Relaxed surfaces of PbO2 (Fm-3m)

Miller indices refer to the conventional cell with roughly a = 5.3 Å. A slab's termination, or an adsorbate's site, needn't be the most stable one. Unless it was free, the lattice is the bulk crystal's, which may come from another functional.

A (331) slab (20 O and 10 Pb atoms), relaxed in r2SCAN+rVV10 with the first 10 atoms held:
30
Lattice="3.7481 0 0 1.8741 8.1688 0 0 0 26.2765" pbc="T T F"
O 3.748 7.739 11.162
O 3.748 5.159 11.77
Pb 1.874 3.869 12.074
O 3.748 2.58 12.378
O 0 0 12.986
Pb 3.748 6.879 13.29
O 1.874 5.589 13.594
O 1.874 3.01 14.202
Pb 3.748 1.72 14.506
O 1.874 0.43 14.81
O 3.748 7.993 6.272
Pb 3.748 0.179 7.094
O 3.748 2.203 7.812
O 3.748 4.875 8.012
Pb 1.874 3.453 8.254
O 1.874 7.537 9.136
Pb 3.748 6.082 9.753
O 1.874 4.839 10.014
O 1.874 2.123 10.286
Pb 3.748 0.905 10.89
O 3.748 6.003 15.349
Pb 1.874 4.746 15.787
O 3.748 3.485 15.99
O 3.748 0.915 16.735
Pb 3.748 7.601 16.874
O 1.874 6.425 17.212
O 1.874 3.757 17.899
Pb 3.748 2.634 18.103
O 1.874 0.058 19.048
O 1.874 1.37 19.189

A (111) slab (10 O and 5 Pb atoms), relaxed in r2SCAN+rVV10:
15
Lattice="3.7481 0 0 -1.8741 3.246 0 0 0 28.1914" pbc="T T F"
O 1.874 1.082 7.12
Pb 0 0 7.965
O 0 2.164 8.736
O 0 0 10.27
Pb 0 2.164 11.033
O 1.874 1.082 11.804
O 0 2.164 13.332
Pb 1.874 1.082 14.096
O 0 0 14.86
O 1.874 1.082 16.388
Pb 0 0 17.158
O 0 2.164 17.922
O 0 0 19.456
Pb 0 2.164 20.227
O 1.874 1.082 21.072

A (211) slab (40 O and 20 Pb atoms), relaxed in r2SCAN+rVV10 with the first 18 atoms held:
60
Lattice="3.7481 0 0 0 18.3619 0 0 0 25.2399" pbc="T T F"
O 0 3.825 11.538
Pb 0 6.121 11.538
O 0 8.416 11.538
O 0 13.006 11.538
Pb 0 15.302 11.538
O 0 17.597 11.538
O 1.874 0.765 12.62
Pb 1.874 3.06 12.62
O 1.874 5.356 12.62
O 1.874 9.946 12.62
Pb 1.874 12.241 12.62
O 1.874 14.537 12.62
Pb 0 0 13.702
O 0 2.295 13.702
O 0 6.886 13.702
Pb 0 9.181 13.702
O 0 11.476 13.702
O 0 16.067 13.702
O 0 5.903 6.708
O 0 15.737 7.131
Pb 0 18.039 7.098
Pb 1.874 5.52 7.782
O 1.874 3.367 8.068
O 1.874 12.941 8.174
O 1.874 17.464 8.234
Pb 1.874 15.179 8.276
O 0 0.807 9.206
O 0 5.17 9.263
O 1.874 7.444 9.308
O 0 10.078 9.267
Pb 0 2.998 9.406
Pb 0 12.296 9.36
O 0 14.493 9.431
Pb 1.874 9.408 10.411
O 1.874 16.07 10.432
Pb 1.874 18.342 10.429
O 1.874 2.255 10.501
O 1.874 6.626 10.452
O 1.874 11.569 10.481
O 1.874 13.047 14.738
O 1.874 3.733 14.759
Pb 1.874 5.894 14.829
O 1.874 8.676 14.787
Pb 1.874 15.321 14.811
O 1.874 17.594 14.807
O 0 0.809 15.808
Pb 0 12.304 15.834
Pb 0 3.005 15.88
O 1.874 7.858 15.932
O 0 5.224 15.972
O 0 10.132 15.977
O 0 14.494 16.034
Pb 1.874 0.122 16.964
O 1.874 16.2 17.006
O 1.874 2.361 17.066
O 1.874 11.934 17.171
Pb 1.874 9.782 17.458
Pb 0 15.625 18.142
O 0 17.927 18.108
O 0 9.399 18.532

A (210) slab (40 O and 20 Pb atoms), relaxed in r2SCAN+rVV10 with the first 20 atoms held:
60
Lattice="5.3006 0 0 0 11.8526 0 0 0 26.2726" pbc="T T F"
Pb 0 1.185 11.358
Pb 2.65 7.112 11.358
O 1.325 5.334 11.951
O 3.975 5.334 11.951
O 1.325 11.26 11.951
O 3.975 11.26 11.951
Pb 2.65 3.556 12.544
Pb 0 9.482 12.544
O 1.325 1.778 13.136
O 3.975 1.778 13.136
O 1.325 7.704 13.136
O 3.975 7.704 13.136
Pb 2.65 0 13.729
Pb 0 5.926 13.729
O 1.325 4.148 14.322
O 3.975 4.148 14.322
O 1.325 10.075 14.322
O 3.975 10.075 14.322
Pb 0 2.371 14.914
Pb 2.65 8.297 14.914
O 3.964 1.505 7.17
O 3.987 7.431 7.17
O 1.963 4.063 7.839
O 0.688 9.989 7.839
Pb 3.128 5.785 7.989
Pb 4.823 11.711 7.989
O 4.579 4.228 8.429
O 3.372 10.154 8.429
Pb 3.138 2.594 8.885
Pb 4.813 8.52 8.885
O 0.992 0.496 9.47
O 1.658 6.423 9.47
O 3.644 0.706 9.783
O 4.307 6.632 9.783
Pb 0.298 4.794 10.172
Pb 2.352 10.721 10.172
O 1.782 3.091 10.553
O 0.868 9.017 10.553
O 4.426 3.028 10.826
O 3.525 8.954 10.826
O 0.874 0.528 15.447
O 1.776 6.454 15.447
O 3.518 0.465 15.72
O 4.433 6.391 15.72
Pb 2.949 4.688 16.101
Pb 5.002 10.614 16.101
O 1.656 2.85 16.489
O 0.994 8.776 16.489
O 4.308 3.06 16.802
O 3.642 8.986 16.802
Pb 2.162 0.962 17.388
Pb 0.488 6.888 17.388
O 1.928 5.255 17.843
O 0.722 11.181 17.843
Pb 0.478 3.697 18.284
Pb 2.173 9.623 18.284
O 4.613 5.419 18.433
O 3.338 11.346 18.433
O 1.337 2.051 19.102
O 1.314 7.978 19.102
